Relaxed crystal structures

Li2BaF4 (P6322), relaxed in r2SCAN:
{"group": "P6_322", "cell": {"a": 5.195, "c": 8.639}, "sites": [["Ba", "2b", 0, 0, 0.25], ["Li", "4f", "1/3", "2/3", 0.0433], ["F", "2c", "1/3", "2/3", 0.25], ["F", "6g", 0.3173, 0, 0]]}

Li2BaF4 (I422), relaxed in r2SCAN:
{"group": "I422", "cell": {"a": 6.343, "c": 4.964}, "sites": [["Ba", "2a", 0, 0, 0], ["Li", "4c", 0, 0.5, 0], ["F", "8j", 0.1517, 0.6517, 0.25]]}

Li2BaF4 (P4/nbm), relaxed in r2SCAN:
{"group": "P4/nbm", "origin": 1, "cell": {"a": 6.405, "c": 4.991}, "sites": [["Ba", "2a", 0, 0, 0], ["Li", "2c", 0, 0.5, 0], ["Li", "2d", 0, 0.5, 0.5], ["F", "8m", 0.1508, 0.6508, 0.2356]]}

Na2BaF4 (Pnma), relaxed in r2SCAN:
{"group": "Pnma", "cell": {"a": 9.966, "b": 3.548, "c": 11.937}, "sites": [["Ba", "4c", 0.7514, 0.25, 0.6598], ["Na", "4c", 0.4235, 0.25, 0.1043], ["Na", "4c", 0.4236, 0.25, 0.6066], ["F", "4c", 0.2137, 0.25, 0.1757], ["F", "4c", 0.1309, 0.25, 0.4727], ["F", "4c", 0.516, 0.25, 0.7835], ["F", "4c", 0.4189, 0.25, 0.4201]]}

LiSr2F4 (P-3m1), relaxed in r2SCAN:
{"group": "P-3m1", "cell": {"a": 4.09, "c": 16.961}, "sites": [["Sr", "2d", "1/3", "2/3", 0.0987], ["Sr", "2c", 0, 0, 0.2958], ["Li", "2d", "1/3", "2/3", 0.5506], ["F", "2d", "1/3", "2/3", 0.9507], ["F", "2c", 0, 0, 0.1485], ["F", "2d", "1/3", "2/3", 0.2458], ["F", "2d", "1/3", "2/3", 0.6582]]}

Ca2SbF4 (R-3m), relaxed in r2SCAN:
{"group": "R-3m", "cell": {"a": 3.86, "c": 55.786}, "sites": [["Ca", "6c", 0, 0, 0.3053], ["Ca", "6c", 0, 0, 0.084], ["Sb", "6c", 0, 0, 0.1515], ["F", "6c", 0, 0, 0.3474], ["F", "6c", 0, 0, 0.0421], ["F", "6c", 0, 0, 0.2634], ["F", "6c", 0, 0, 0.4315]]}

Ca2SbF4 (P-3m1), relaxed in r2SCAN:
{"group": "P-3m1", "cell": {"a": 3.884, "c": 36.367}, "sites": [["Ca", "2d", "1/3", "2/3", 0.9572], ["Ca", "2c", 0, 0, 0.1283], ["Ca", "2d", "1/3", "2/3", 0.2139], ["Ca", "2d", "1/3", "2/3", 0.7009], ["Sb", "2d", "1/3", "2/3", 0.5979], ["Sb", "2d", "1/3", "2/3", 0.4485], ["F", "2d", "1/3", "2/3", 0.0216], ["F", "2c", 0, 0, 0.0639], ["F", "2d", "1/3", "2/3", 0.8928], ["F", "2d", "1/3", "2/3", 0.1495], ["F", "2c", 0, 0, 0.1927], ["F", "2d", "1/3", "2/3", 0.7648], ["F", "2d", "1/3", "2/3", 0.2779], ["F", "2c", 0, 0, 0.3206]]}

Ca2SbF4 (R-3m), relaxed in r2SCAN:
{"group": "R-3m", "cell": {"a": 3.884, "c": 110.199}, "sites": [["Ca", "6c", 0, 0, 0.3474], ["Ca", "6c", 0, 0, 0.0423], ["Ca", "6c", 0, 0, 0.2628], ["Ca", "6c", 0, 0, 0.432], ["Sb", "6c", 0, 0, 0.466], ["Sb", "6c", 0, 0, 0.1854], ["F", "6c", 0, 0, 0.3262], ["F", "6c", 0, 0, 0.0211], ["F", "6c", 0, 0, 0.3687], ["F", "6c", 0, 0, 0.284], ["F", "6c", 0, 0, 0.0636], ["F", "6c", 0, 0, 0.4109], ["F", "6c", 0, 0, 0.2416], ["F", "6c", 0, 0, 0.1058]]}

LiSr2F4 (P-3m1), relaxed in r2SCAN:
{"group": "P-3m1", "cell": {"a": 4.101, "c": 32.806}, "sites": [["Sr", "2d", "1/3", "2/3", 0.9491], ["Sr", "2c", 0, 0, 0.1526], ["Sr", "2d", "1/3", "2/3", 0.2544], ["Sr", "2d", "1/3", "2/3", 0.6439], ["Li", "2c", 0, 0, 0.4359], ["Li", "2d", "1/3", "2/3", 0.4845], ["F", "2d", "1/3", "2/3", 0.0255], ["F", "2c", 0, 0, 0.0763], ["F", "2d", "1/3", "2/3", 0.8727], ["F", "2d", "1/3", "2/3", 0.178], ["F", "2c", 0, 0, 0.2291], ["F", "2d", "1/3", "2/3", 0.7199], ["F", "2d", "1/3", "2/3", 0.3304], ["F", "2c", 0, 0, 0.38]]}

LiSr2F4 (R3m), relaxed in r2SCAN:
{"group": "R3m", "cell": {"a": 4.087, "c": 101.256}, "sites": [["Sr", "3a", 0, 0, 0.3502], ["Sr", "3a", 0, 0, 0.6505], ["Sr", "3a", 0, 0, 0.0499], ["Sr", "3a", 0, 0, 0.9507], ["Sr", "3a", 0, 0, 0.251], ["Sr", "3a", 0, 0, 0.7497], ["Sr", "3a", 0, 0, 0.4494], ["Sr", "3a", 0, 0, 0.5512], ["Li", "3a", 0, 0, 0.142], ["Li", "3a", 0, 0, 0.8247], ["Li", "3a", 0, 0, 0.5063], ["Li", "3a", 0, 0, 0.8583], ["F", "3a", 0, 0, 0.3254], ["F", "3a", 0, 0, 0.6752], ["F", "3a", 0, 0, 0.0251], ["F", "3a", 0, 0, 0.9754], ["F", "3a", 0, 0, 0.3749], ["F", "3a", 0, 0, 0.6256], ["F", "3a", 0, 0, 0.2757], ["F", "3a", 0, 0, 0.7248], ["F", "3a", 0, 0, 0.0747], ["F", "3a", 0, 0, 0.9259], ["F", "3a", 0, 0, 0.4247], ["F", "3a", 0, 0, 0.5759], ["F", "3a", 0, 0, 0.2262], ["F", "3a", 0, 0, 0.7743], ["F", "3a", 0, 0, 0.1239], ["F", "3a", 0, 0, 0.8765]]}
